Relaxed crystal structures

Sr2MgWO6 (C2/m), relaxed in r2SCAN:
{"group": "I2/m", "cell": {"a": 5.617, "b": 5.587, "c": 7.884, "beta": 90.06}, "sites": [["Sr", "4i", 0.5024, 0, 0.2502], ["Mg", "2a", 0, 0, 0], ["W", "2c", 0, 0, 0.5], ["O", "4i", 0.0486, 0, 0.2593], ["O", "8j", 0.2599, 0.2582, -0.0252]]}

Sr2CrNbO6 (I4/m), relaxed in r2SCAN:
{"group": "I4/m", "cell": {"a": 5.559, "c": 7.906}, "sites": [["Sr", "4d", 0, 0.5, 0.25], ["Cr", "2a", 0, 0, 0], ["Nb", "2b", 0, 0, 0.5], ["O", "4e", 0, 0, 0.2494], ["O", "8h", 0.2753, 0.2238, 0]]}
